Relaxed structures from a DFT study of an interstitial O2 molecule in amorphous In-Ga-Zn oxide (In:Ga:Zn = 2:3:1)

They can include metastable forms and reference structures, such as a clean host or a free molecule. Learned potentials proposed many of the starting structures, and made any amorphous part.

A periodic cell (Ga36In24O104Zn12, net moment 2 μB), relaxed in r2SCAN:
176
Lattice="12.9451 0 0 0 12.9451 0 0 0 12.9451" pbc="T T T"
Ga 3.465 9.197 0.088
In 12.914 3.467 0.181
O 0.223 1.295 0.309
In 2.823 5.71 0.252
O 10.254 9.187 0.313
O 11.883 5.291 0.388
O 5.71 0.169 0.529
In 7.789 0.246 0.649
O 7.123 3.448 0.594
Ga 12.721 6.893 0.646
O 0.726 11.588 0.554
O 9.345 1.782 0.921
O 6.461 6.455 0.913
O 1.752 4.021 1.006
Zn 5.353 3.493 1.116
O 0.032 9.254 1.427
In 1.802 0.616 1.536
O 1.443 6.901 1.522
O 6.874 9.298 1.454
In 11.187 1.107 1.743
O 4.163 4.93 1.69
In 8.094 7.597 1.678
O 4.073 2.262 1.785
O 8.888 5.394 1.891
O 3.119 9.412 1.936
Ga 8.111 2.776 2.022
O 11.842 3.058 2.046
Ga 10.957 8.929 2.002
O 8.466 11.76 2.002
O 11.626 7.179 2.153
Ga 12.879 11.136 2.24
In 10.913 5.098 2.342
Ga 2.859 3.549 2.422
In 5.208 0.617 2.541
O 7.176 1.293 2.52
Ga 1.48 8.653 2.545
O 11.124 10.715 2.515
Zn 5.487 6.004 2.725
Ga 7.159 10.626 2.678
O 12.806 0.013 2.763
O 3.168 12.561 2.812
O 9.427 8.482 2.985
Ga 3.771 10.775 3.033
O 5.516 11.405 3.077
O 1.807 2.063 3.182
Zn 0.884 5.917 3.297
O 6.432 4.222 3.43
O 9 3.409 3.521
O 1.059 10.334 3.454
O 10.435 0.749 3.727
Zn 0.097 3.039 3.652
Ga 8.175 5.161 3.697
O 7.204 6.775 3.691
In 9.732 11.707 3.725
O 2.263 4.651 3.833
O 12.317 4.862 3.931
O 1.166 7.666 4.076
O 4.516 6.596 4.347
O 8.169 10.477 4.254
O 4.879 1.631 4.458
O 9.785 5.929 4.528
Ga 12.355 0.146 4.638
Ga 9.697 7.787 4.649
In 2.803 0.882 4.746
Ga 5.612 3.341 4.787
O 3.331 10.254 4.785
In 9.201 1.94 5.007
Ga 3.285 5.497 5.103
O 12.582 1.886 5.167
O 11.257 8.7 5.192
Ga 1.567 10.772 5.164
O 11.287 11.713 5.265
O 1.155 12.541 5.262
O 5.921 9.2 5.436
O 7.938 0.359 5.453
Ga 0.067 8.051 5.476
In 6.087 7.138 5.592
O 4.339 4.148 5.844
In 11.277 5.013 5.871
Ga 7.583 9.924 5.877
O 8.425 8.125 5.997
Ga 4.738 10.608 5.981
O 4.096 12.524 5.999
O 6.797 2.803 6.132
In 5.93 0.719 6.191
O 10.065 3.337 6.231
O 0.787 9.582 6.389
O 2.434 6.248 6.545
O 12.609 6.605 6.462
O 6.458 11.424 6.471
O 2.36 1.965 6.597
O 7.341 5.561 6.631
Ga 0.533 2.329 6.72
In 11.275 10.235 6.693
O 0.101 4.089 6.829
O 9.018 10.679 7.071
Ga 8.388 12.506 7.091
O 9.848 0.651 7.361
Ga 8.52 6.778 7.378
Zn 3.655 3.317 7.539
Ga 6.766 4.03 7.543
Ga 0.966 5.577 7.514
O 10.18 6.063 7.53
O 5.351 7.259 7.649
Zn 3.092 0.34 7.669
O 4.338 10.17 7.779
O 4.807 1.517 7.857
Zn 3.661 6.485 8.045
O 2.006 11.768 8.059
O 12.862 1.403 8.17
In 9.917 2.626 8.152
In 2.267 9.691 8.211
O 11.025 8.768 8.297
O 7.13 0.03 8.423
Zn 5.74 11.417 8.37
O 5.209 4.391 8.533
O 11.832 11.34 8.501
O 7.972 3.212 8.748
O 2.389 4.638 8.653
Ga 11.365 6.882 8.683
Zn 0.456 12.553 8.719
O 7.988 7.797 8.791
O 0.183 6.428 9.012
In 8.946 9.623 9.04
Zn 10.543 12.725 8.974
O 11.233 3.951 9.14
O 2.961 7.908 9.193
In 5.954 8.409 9.219
O 6.922 10.299 9.415
O 0.639 9.344 9.548
O 3.095 1.433 9.728
Ga 4.931 1.353 9.695
Ga 11.87 9.898 9.744
O 10.484 1.413 9.942
In 12.397 2.352 9.97
O 9.428 11.533 10.02
O 3.333 10.631 10.308
Ga 5.24 4.425 10.385
In 7.495 12.297 10.403
Ga 7.727 2.724 10.54
Ga 2.139 4.482 10.466
O 10.673 6.42 10.461
In 1.292 7.604 10.492
O 5.871 2.669 10.635
O 5.317 12.688 10.573
O 0.449 0.372 10.675
Ga 10.561 4.599 10.742
O 10.265 9.218 10.668
O 2.51 11.384 10.772
O 1.183 2.996 11.093
Ga 2.039 1.29 11.177
O 6.326 5.611 11.245
O 8.854 4.018 11.266
O 6.11 8.508 11.313
O 8.1 1.141 11.425
O 3.732 4.493 11.391
O 12.177 10.831 11.479
O 1.454 5.833 11.555
O 11.377 3.168 11.735
Ga 10.412 7.768 11.85
Zn 10.025 1.636 11.896
O 12.405 7.944 12.073
O 1.907 9.06 12.096
In 9.951 10.906 12.13
Ga 5.69 7.027 12.276
O 7.843 11.374 12.281
Ga 4.526 12.449 12.295
Ga 12.663 12.611 12.252
O 2.925 0.461 12.567
Ga 0.286 9.728 12.581
Zn 6.496 9.963 12.594
O 8.925 7.026 12.656
O 4.578 10.623 12.692
In 7.952 5.197 12.761
O 3.978 7.432 12.783
O 10.857 12.823 12.767

A periodic cell (Ga36In24O104Zn12, net moment 2 μB), relaxed in HSE06:
176
Lattice="12.9451 0 0 0 12.9451 0 0 0 12.9451" pbc="T T T"
Ga 3.45 9.197 0.077
In 12.907 3.455 0.189
In 2.808 5.711 0.236
O 0.204 1.292 0.329
O 10.246 9.201 0.296
O 11.917 5.287 0.399
O 5.708 0.152 0.545
O 7.143 3.473 0.617
Ga 12.728 6.901 0.636
O 0.716 11.593 0.552
In 7.78 0.238 0.654
O 9.341 1.759 0.921
O 6.479 6.437 0.94
O 1.747 4.029 0.999
Zn 5.378 3.533 1.163
O 0.028 9.254 1.402
In 1.775 0.597 1.542
O 1.442 6.909 1.51
O 6.891 9.289 1.487
In 11.177 1.106 1.747
O 4.153 4.962 1.679
In 8.095 7.584 1.699
O 4.104 2.295 1.813
O 8.913 5.379 1.905
O 3.107 9.418 1.917
Ga 8.125 2.76 2.021
O 11.824 3.05 2.041
Ga 10.943 8.923 1.98
O 8.459 11.764 2.007
O 11.623 7.186 2.13
Ga 12.865 11.127 2.218
In 10.934 5.111 2.32
Ga 2.858 3.556 2.406
In 5.204 0.63 2.539
O 7.166 1.293 2.497
Ga 1.471 8.654 2.527
O 11.121 10.695 2.512
Ga 7.159 10.633 2.692
O 12.781 -0.001 2.757
Zn 5.481 5.997 2.761
O 3.169 12.568 2.785
O 9.435 8.463 2.989
Ga 3.773 10.787 2.994
O 5.514 11.411 3.061
O 1.805 2.061 3.163
Zn 0.899 5.921 3.304
O 1.043 10.33 3.426
O 8.969 3.386 3.539
O 6.42 4.231 3.453
Zn 0.08 3.027 3.646
O 10.414 0.738 3.721
Ga 8.188 5.147 3.694
O 7.225 6.764 3.697
In 9.746 11.698 3.705
O 2.286 4.662 3.823
O 12.315 4.863 3.906
O 1.151 7.681 4.062
O 8.185 10.488 4.254
O 4.55 6.576 4.415
O 4.887 1.626 4.452
Ga 12.37 0.128 4.634
O 9.781 5.925 4.552
In 2.802 0.895 4.726
Ga 9.7 7.779 4.657
O 3.331 10.256 4.733
Ga 5.609 3.331 4.8
In 9.214 1.928 5.015
Ga 3.305 5.46 5.118
Ga 1.573 10.762 5.119
O 12.587 1.864 5.161
O 11.25 8.694 5.221
O 1.17 12.527 5.228
O 11.287 11.708 5.257
O 5.926 9.204 5.411
O 7.916 0.391 5.485
Ga 0.066 8.052 5.476
In 6.149 7.158 5.589
O 4.316 4.1 5.851
In 11.294 5.01 5.858
Ga 7.576 9.938 5.865
Ga 4.724 10.619 5.931
O 4.09 12.536 5.943
O 8.413 8.12 6.004
In 5.908 0.723 6.196
O 6.77 2.803 6.157
O 10.087 3.319 6.228
O 12.65 6.584 6.431
O 0.795 9.596 6.364
O 6.447 11.421 6.448
O 2.343 1.945 6.574
O 2.457 6.208 6.564
Ga 0.526 2.326 6.718
O 7.338 5.568 6.666
In 11.27 10.247 6.689
O 0.095 4.085 6.788
O 9.009 10.683 7.067
Ga 8.366 12.51 7.1
O 9.821 0.651 7.381
Ga 8.555 6.76 7.37
Ga 0.972 5.54 7.531
O 10.218 6.067 7.509
Zn 3.095 0.319 7.618
Zn 3.618 3.325 7.573
Ga 6.76 4.022 7.561
O 5.459 7.344 7.694
O 4.245 10.233 7.69
O 4.785 1.463 7.876
Zn 3.687 6.777 7.897
In 9.928 2.625 8.148
O 1.972 11.816 8.099
O 12.843 1.438 8.182
In 2.216 9.757 8.19
O 11.028 8.782 8.291
Zn 5.748 11.304 8.338
O 7.109 12.91 8.438
O 5.213 4.374 8.544
O 11.812 11.348 8.498
O 7.988 3.201 8.744
O 2.266 4.501 8.65
Ga 11.36 6.891 8.693
Zn 0.421 12.592 8.743
O 8.127 7.751 8.838
O 0.175 6.443 8.995
In 8.982 9.64 9.019
Zn 10.518 12.73 8.987
O 11.223 3.945 9.148
O 2.895 7.977 9.142
In 6.151 8.276 9.349
O 6.943 10.235 9.408
O 0.621 9.362 9.551
Ga 4.92 1.342 9.715
Ga 11.863 9.914 9.744
O 3.107 1.501 9.792
O 10.5 1.421 9.947
In 12.396 2.37 9.986
O 9.409 11.53 10.028
O 3.36 10.622 10.291
Ga 5.232 4.417 10.388
In 7.473 12.286 10.41
Ga 7.73 2.718 10.533
Ga 2.125 4.463 10.462
O 10.67 6.418 10.463
In 1.283 7.613 10.458
O 5.881 2.67 10.626
O 5.315 12.694 10.61
O 0.452 0.389 10.698
Ga 10.546 4.597 10.738
O 10.27 9.226 10.661
O 2.583 11.384 10.771
O 1.156 3.002 11.138
Ga 2.037 1.309 11.21
O 6.306 5.625 11.248
O 8.836 4.033 11.257
O 8.101 1.135 11.414
O 3.721 4.499 11.377
O 6.171 8.477 11.393
O 1.477 5.858 11.523
O 12.171 10.838 11.48
O 11.362 3.181 11.743
Ga 10.406 7.775 11.843
Zn 10.023 1.627 11.894
O 12.394 7.943 12.067
O 1.901 9.065 12.074
In 9.947 10.912 12.12
Ga 5.681 7.005 12.329
O 7.844 11.379 12.282
Ga 4.515 12.452 12.317
Ga 12.655 12.614 12.258
O 2.914 0.463 12.596
Ga 0.278 9.72 12.56
Zn 6.498 9.976 12.644
O 8.948 7.012 12.687
O 4.573 10.618 12.697
In 7.961 5.202 12.764
O 3.972 7.434 12.785
O 10.853 12.812 12.77

A periodic cell (Ga36In24O104Zn12, charge -1, net moment 1 μB), relaxed in r2SCAN:
176
Lattice="12.9451 0 0 0 12.9451 0 0 0 12.9451" pbc="T T T"
Ga 3.476 9.186 0.094
In 12.901 3.469 0.18
In 2.817 5.696 0.242
O 0.135 1.291 0.339
O 10.245 9.177 0.307
O 5.631 0.132 0.441
O 11.872 5.293 0.389
In 7.72 0.223 0.608
O 7.136 3.456 0.589
O 0.716 11.59 0.557
Ga 12.713 6.895 0.65
O 9.34 1.744 0.898
O 6.454 6.453 0.894
O 1.745 4.009 1.011
Zn 5.414 3.561 1.26
O 0.02 9.253 1.424
In 1.76 0.614 1.542
O 1.431 6.89 1.525
O 6.882 9.282 1.461
In 8.096 7.589 1.644
In 11.19 1.104 1.721
O 4.139 4.973 1.714
O 4.119 2.319 1.867
O 8.879 5.4 1.878
Ga 8.13 2.734 1.985
Ga 10.938 8.929 2.003
O 3.113 9.367 1.96
O 8.418 11.768 2.002
O 11.818 3.07 2.051
O 11.614 7.183 2.153
Ga 12.866 11.127 2.242
In 10.901 5.106 2.342
O 7.125 1.286 2.45
Ga 2.847 3.552 2.435
In 5.164 0.579 2.469
Ga 1.465 8.648 2.549
O 11.106 10.714 2.517
Zn 5.459 6.055 2.731
Ga 7.13 10.614 2.685
O 12.795 0.002 2.767
O 3.143 12.549 2.815
O 9.402 8.467 2.968
Ga 3.737 10.754 3.047
O 5.486 11.389 3.087
O 1.791 2.058 3.183
Zn 0.881 5.915 3.298
O 6.386 4.215 3.402
O 1.074 10.347 3.44
O 8.961 3.391 3.503
O 10.419 0.761 3.696
Zn 0.077 3.037 3.653
Ga 8.145 5.143 3.665
O 7.184 6.764 3.678
In 9.699 11.724 3.714
O 2.249 4.649 3.848
O 12.305 4.869 3.931
O 1.132 7.664 4.079
O 8.16 10.461 4.248
O 4.505 6.609 4.376
O 4.897 1.573 4.451
O 9.75 5.911 4.512
Ga 12.348 0.138 4.637
Ga 9.633 7.77 4.637
In 2.81 0.853 4.743
Ga 5.599 3.293 4.757
O 3.301 10.252 4.818
In 9.213 1.941 5.002
Ga 3.295 5.474 5.109
O 12.561 1.881 5.166
O 11.181 8.663 5.179
Ga 1.528 10.753 5.189
O 11.248 11.733 5.254
O 1.142 12.536 5.265
O 7.968 0.339 5.424
O 5.902 9.221 5.419
Ga 0.002 8.047 5.457
In 6.103 7.158 5.591
O 4.337 4.11 5.822
In 11.262 5.025 5.863
Ga 7.566 9.941 5.878
O 8.36 8.105 5.992
Ga 4.722 10.611 6.006
O 4.09 12.512 6.023
O 6.804 2.787 6.103
In 5.946 0.694 6.187
O 10.051 3.351 6.222
O 0.582 9.629 6.317
O 12.598 6.602 6.476
O 6.452 11.435 6.477
O 2.359 1.961 6.582
O 7.331 5.552 6.634
O 2.436 6.21 6.558
Ga 0.533 2.322 6.711
In 11.345 10.233 6.664
O 0.085 4.081 6.798
O 9.03 10.674 7.049
Ga 8.434 12.505 7.068
O 9.89 0.661 7.329
Ga 8.498 6.771 7.394
Zn 3.64 3.328 7.546
Ga 6.754 4.01 7.52
Ga 0.961 5.542 7.524
O 10.168 6.072 7.525
O 5.38 7.297 7.643
Zn 3.11 0.37 7.684
O 4.422 10.164 7.823
O 4.823 1.516 7.857
Zn 3.649 6.635 7.981
In 9.924 2.627 8.14
O 2.023 11.798 8.055
O 12.878 1.407 8.174
O 11.04 8.774 8.288
O 7.196 0.058 8.389
Zn 5.759 11.476 8.414
O 5.202 4.382 8.511
O 11.86 11.344 8.501
O 2.313 4.545 8.645
In 2.458 9.85 8.613
O 7.976 3.208 8.724
Ga 11.38 6.893 8.654
Zn 0.478 12.559 8.749
O 7.989 7.806 8.799
O 0.19 6.419 9.012
In 8.971 9.627 9.015
Zn 10.572 12.729 8.95
O 11.241 3.951 9.127
In 5.952 8.466 9.224
O 3.025 7.884 9.303
O 6.97 10.322 9.404
O 0.647 9.317 9.576
Ga 4.948 1.364 9.702
O 3.115 1.473 9.75
Ga 11.884 9.899 9.736
O 10.491 1.415 9.926
In 12.404 2.355 9.972
O 9.463 11.538 10.004
Ga 5.232 4.44 10.362
O 10.684 6.423 10.441
O 3.556 10.553 10.362
In 7.534 12.31 10.382
Ga 7.729 2.732 10.519
Ga 2.123 4.455 10.461
In 1.286 7.572 10.516
O 5.398 12.704 10.521
O 5.881 2.696 10.623
O 0.451 0.38 10.683
Ga 10.562 4.606 10.724
O 10.276 9.217 10.658
O 2.987 11.582 10.954
O 1.169 2.983 11.122
Ga 2.054 1.281 11.191
O 8.849 4.036 11.234
O 6.323 5.622 11.222
O 6.13 8.52 11.316
O 8.109 1.156 11.411
O 3.723 4.519 11.363
O 12.188 10.823 11.474
O 1.422 5.795 11.565
O 11.362 3.174 11.727
Ga 10.419 7.764 11.834
Zn 10.027 1.617 11.882
O 12.406 7.939 12.073
O 1.913 9.046 12.108
In 9.957 10.897 12.117
Ga 4.407 12.35 12.206
Ga 12.657 12.604 12.245
Ga 5.683 7.034 12.254
O 7.859 11.368 12.262
O 8.932 7.014 12.632
Ga 0.303 9.734 12.578
Zn 6.497 9.974 12.608
O 2.905 0.581 12.65
In 7.941 5.197 12.736
O 10.845 12.801 12.739
O 3.971 7.415 12.768
O 4.625 10.589 12.87

A periodic cell (Ga36In24O104Zn12, charge -1, net moment 1 μB), relaxed in HSE06:
176
Lattice="12.9451 0 0 0 12.9451 0 0 0 12.9451" pbc="T T T"
Ga 3.466 9.185 0.082
In 12.896 3.458 0.186
In 2.806 5.698 0.231
O 10.243 9.192 0.287
O 0.126 1.289 0.354
O 11.904 5.288 0.397
O 5.631 0.112 0.469
In 7.713 0.215 0.616
O 7.154 3.48 0.614
Ga 12.72 6.901 0.637
O 0.707 11.594 0.552
O 9.336 1.721 0.902
O 6.47 6.437 0.917
O 1.738 4.02 1.008
Zn 5.429 3.582 1.288
O 0.017 9.253 1.4
In 1.743 0.605 1.546
O 1.431 6.897 1.509
O 6.897 9.275 1.488
In 11.182 1.103 1.724
O 4.134 4.993 1.702
In 8.092 7.576 1.665
O 4.133 2.34 1.883
O 8.903 5.387 1.893
O 3.105 9.376 1.941
Ga 8.14 2.72 1.986
O 11.801 3.063 2.044
Ga 10.927 8.922 1.98
O 8.411 11.772 2.01
O 11.612 7.188 2.127
Ga 12.856 11.121 2.22
In 10.92 5.118 2.318
O 7.113 1.288 2.429
Ga 2.847 3.562 2.421
In 5.159 0.593 2.473
Ga 1.459 8.652 2.526
O 11.107 10.694 2.515
Ga 7.128 10.622 2.695
Zn 5.454 6.043 2.767
O 3.142 12.559 2.796
O 12.773 12.938 2.76
O 9.411 8.448 2.967
Ga 3.734 10.765 3.018
O 5.481 11.392 3.074
O 1.789 2.06 3.167
Zn 0.893 5.918 3.298
O 6.375 4.226 3.428
O 1.069 10.349 3.407
O 8.931 3.369 3.52
Zn 0.061 3.025 3.646
O 10.4 0.747 3.688
Ga 8.156 5.131 3.664
O 7.2 6.754 3.687
In 9.714 11.709 3.695
O 2.272 4.665 3.839
O 12.302 4.868 3.904
O 1.116 7.679 4.056
O 8.172 10.47 4.246
O 4.897 1.578 4.445
O 4.534 6.593 4.436
O 9.746 5.905 4.536
Ga 12.36 0.122 4.632
Ga 9.634 7.763 4.64
In 2.804 0.865 4.723
Ga 5.589 3.293 4.774
O 3.297 10.251 4.777
In 9.231 1.929 5.004
Ga 3.305 5.454 5.128
Ga 1.528 10.743 5.149
O 12.565 1.861 5.16
O 11.17 8.657 5.198
O 11.246 11.729 5.247
O 1.153 12.523 5.235
Ga 12.939 8.046 5.443
O 5.908 9.223 5.411
O 7.946 0.379 5.456
In 6.145 7.173 5.598
O 4.308 4.077 5.833
In 11.277 5.02 5.85
Ga 7.562 9.954 5.868
O 8.355 8.1 5.997
Ga 4.708 10.623 5.962
O 4.082 12.524 5.965
O 6.768 2.792 6.13
In 5.923 0.7 6.184
O 10.076 3.332 6.218
O 0.568 9.639 6.278
O 12.632 6.58 6.431
O 6.442 11.442 6.444
O 2.343 1.942 6.564
O 2.456 6.197 6.58
Ga 0.526 2.32 6.709
O 7.324 5.561 6.673
In 11.362 10.238 6.657
O 0.087 4.08 6.766
O 9.014 10.678 7.046
Ga 8.411 12.509 7.072
O 9.863 0.659 7.349
Ga 8.533 6.757 7.382
Ga 6.751 4.004 7.542
Ga 0.963 5.525 7.527
O 10.203 6.074 7.507
Zn 3.112 0.342 7.633
Zn 3.614 3.323 7.574
O 5.446 7.362 7.683
O 4.343 10.227 7.748
O 4.805 1.456 7.875
Zn 3.656 6.858 7.884
In 9.935 2.623 8.137
O 1.992 11.832 8.087
O 12.859 1.436 8.182
O 11.048 8.784 8.282
Zn 5.781 11.381 8.374
O 7.176 12.941 8.409
O 5.206 4.355 8.528
O 11.842 11.349 8.498
O 2.228 4.456 8.646
In 2.454 9.906 8.637
O 7.992 3.196 8.723
Ga 11.37 6.9 8.669
O 8.105 7.769 8.831
Zn 0.447 12.592 8.763
O 0.183 6.439 8.989
In 9.003 9.642 8.993
Zn 10.547 12.73 8.962
O 11.232 3.942 9.135
O 2.984 7.939 9.282
In 6.118 8.344 9.325
O 6.984 10.261 9.397
O 0.643 9.335 9.578
Ga 4.942 1.35 9.721
Ga 11.885 9.911 9.732
O 3.13 1.543 9.808
O 10.505 1.42 9.929
In 12.402 2.367 9.984
O 9.442 11.534 10.011
Ga 5.228 4.424 10.373
O 10.682 6.418 10.445
O 3.567 10.605 10.358
In 7.513 12.298 10.393
Ga 7.736 2.725 10.516
Ga 2.117 4.442 10.458
In 1.278 7.581 10.488
O 5.895 2.692 10.618
O 10.283 9.222 10.647
O 5.403 12.718 10.573
O 0.453 0.4 10.701
Ga 10.55 4.6 10.722
O 2.997 11.593 10.966
Ga 2.054 1.301 11.217
O 1.147 2.992 11.15
O 8.835 4.047 11.23
O 6.308 5.626 11.23
O 8.113 1.148 11.403
O 3.715 4.519 11.357
O 6.183 8.485 11.378
O 1.446 5.818 11.537
O 12.185 10.83 11.471
O 11.352 3.183 11.734
Ga 10.413 7.772 11.828
Zn 10.028 1.605 11.882
O 12.397 7.938 12.065
O 1.908 9.048 12.093
In 9.956 10.903 12.102
Ga 4.408 12.357 12.227
Ga 12.654 12.608 12.247
Ga 5.675 7.011 12.3
O 7.864 11.37 12.265
Ga 0.297 9.729 12.559
Zn 6.503 9.978 12.647
O 2.896 0.58 12.672
In 7.95 5.201 12.74
O 8.955 7.002 12.663
O 10.846 12.792 12.741
O 3.968 7.415 12.773
O 4.623 10.579 12.855

A periodic cell (Ga36In24O104Zn12, charge -2), relaxed in r2SCAN:
176
Lattice="12.9451 0 0 0 12.9451 0 0 0 12.9451" pbc="T T T"
Ga 3.48 9.172 0.126
In 12.936 3.465 0.151
In 2.843 5.713 0.259
O 10.296 9.202 0.341
O 0.211 1.306 0.362
O 11.895 5.296 0.369
O 5.591 12.934 0.455
In 7.688 0.203 0.625
O 7.083 3.456 0.631
O 0.77 11.594 0.567
Ga 12.75 6.89 0.662
O 6.451 6.465 0.89
O 9.322 1.714 0.961
Zn 5.276 3.374 1.021
O 1.731 4.058 1.043
In 1.939 0.751 1.421
O 1.468 6.906 1.528
O 0.075 9.28 1.48
O 6.84 9.319 1.457
In 11.225 1.09 1.718
O 3.934 2.186 1.691
O 4.186 4.865 1.709
In 8.059 7.619 1.663
O 8.869 5.349 1.899
Ga 8.093 2.716 2.018
O 11.812 3.074 2.027
Ga 10.983 8.943 2.037
O 3.161 9.378 1.985
O 11.63 7.178 2.15
O 8.361 11.768 2.059
In 10.902 5.1 2.311
Ga 0.043 11.17 2.314
O 7.032 1.287 2.42
Ga 2.846 3.58 2.448
In 5.114 0.513 2.459
Ga 1.506 8.691 2.598
O 11.197 10.716 2.573
Zn 5.491 5.969 2.741
Ga 7.043 10.626 2.729
O 12.814 0.038 2.779
O 3.104 12.593 2.818
O 9.405 8.485 2.948
O 1.78 2.123 3.197
Ga 3.543 10.771 3.22
O 5.378 11.351 3.153
Zn 0.872 5.92 3.285
O 8.932 3.345 3.54
O 1.277 10.442 3.502
Zn 0.048 3.034 3.641
O 6.393 4.253 3.551
O 10.44 0.73 3.685
Ga 8.145 5.122 3.703
O 7.214 6.788 3.682
In 9.702 11.674 3.709
O 2.279 4.709 3.853
O 12.292 4.868 3.921
O 1.09 7.67 4.065
O 8.114 10.455 4.277
O 4.843 1.651 4.398
O 4.535 6.592 4.383
O 9.727 5.901 4.53
Ga 12.324 0.146 4.629
Ga 9.544 7.759 4.619
In 2.768 0.909 4.711
Ga 5.528 3.348 4.861
In 9.347 1.912 5.024
O 3.27 10.181 5.012
O 12.537 1.907 5.186
Ga 3.274 5.535 5.157
O 11.082 8.64 5.167
O 11.21 11.75 5.273
O 1.115 12.607 5.256
O 8.004 0.373 5.434
Ga 12.858 8.05 5.399
In 6.098 7.169 5.625
O 5.902 9.242 5.562
Ga 1.571 10.838 5.555
O 4.087 12.493 5.847
O 4.235 4.134 5.916
In 11.259 5.041 5.869
Ga 7.566 9.988 5.945
O 8.314 8.101 6.005
In 5.947 0.658 6.067
Ga 4.725 10.607 6.132
O 6.658 2.746 6.221
O 10.026 3.406 6.243
O 0.396 9.608 6.25
O 12.571 6.592 6.427
O 6.451 11.503 6.55
O 2.397 6.326 6.564
O 2.423 1.92 6.671
Ga 0.572 2.317 6.712
O 7.308 5.551 6.692
In 11.299 10.221 6.661
O 0.14 4.086 6.827
O 9.044 10.7 7.064
Ga 8.526 12.567 7.078
O 10.027 0.712 7.241
Ga 8.474 6.797 7.428
Ga 0.93 5.617 7.526
O 1.902 11.465 7.543
Zn 3.126 0.116 7.55
Ga 6.754 4.008 7.585
O 10.144 6.095 7.566
Zn 3.488 3.434 7.694
O 5.319 7.306 7.667
O 4.945 0.816 7.995
Zn 3.553 6.757 8.047
O 4.5 10.27 8.02
O 0.034 1.374 8.181
In 9.927 2.645 8.152
O 11.01 8.802 8.322
O 7.499 0.165 8.489
O 11.911 11.357 8.495
Zn 5.766 11.789 8.494
O 5.196 4.238 8.572
Zn 0.597 12.496 8.618
O 2.349 4.789 8.702
Ga 11.327 6.931 8.711
O 8.017 3.267 8.772
O 7.934 7.885 8.78
Zn 10.632 12.748 8.925
O 0.153 6.508 8.996
In 2.584 10.017 8.963
In 8.966 9.662 9.069
O 11.265 3.949 9.155
In 5.887 8.624 9.163
O 6.984 10.44 9.407
O 3.114 8.009 9.461
O 0.67 9.331 9.606
Ga 4.923 1.41 9.74
O 2.855 12.803 9.682
O 3.319 2.331 9.797
Ga 11.906 9.925 9.751
O 10.457 1.425 9.909
In 12.399 2.312 9.976
O 9.575 11.54 10.039
Ga 5.257 4.387 10.423
O 2.971 11.534 10.442
In 7.636 12.329 10.414
Ga 2.236 4.366 10.501
O 10.684 6.419 10.492
In 1.279 7.56 10.539
O 0.414 0.39 10.639
Ga 7.791 2.721 10.553
O 5.465 12.766 10.57
O 5.962 2.676 10.692
O 10.297 9.204 10.693
Ga 10.586 4.594 10.762
Ga 2.163 1.25 10.881
O 1.163 2.959 11.101
O 6.364 5.604 11.229
O 8.881 4.033 11.3
O 6.174 8.519 11.271
O 8.152 1.158 11.486
O 3.795 4.571 11.489
O 12.219 10.833 11.5
O 1.468 5.768 11.552
O 11.368 3.137 11.748
Zn 10.054 1.603 11.927
Ga 10.438 7.775 11.888
O 12.439 7.952 12.107
O 1.941 9.086 12.093
In 10.03 10.913 12.137
Ga 4.393 12.297 12.08
Ga 5.707 7.042 12.214
O 7.919 11.357 12.284
Ga 12.745 12.632 12.251
O 2.934 0.527 12.419
Ga 0.344 9.768 12.623
Zn 6.513 9.978 12.573
O 4.587 10.521 12.577
O 8.954 7.019 12.691
In 7.935 5.194 12.78
O 4.009 7.417 12.801
O 10.915 12.832 12.759
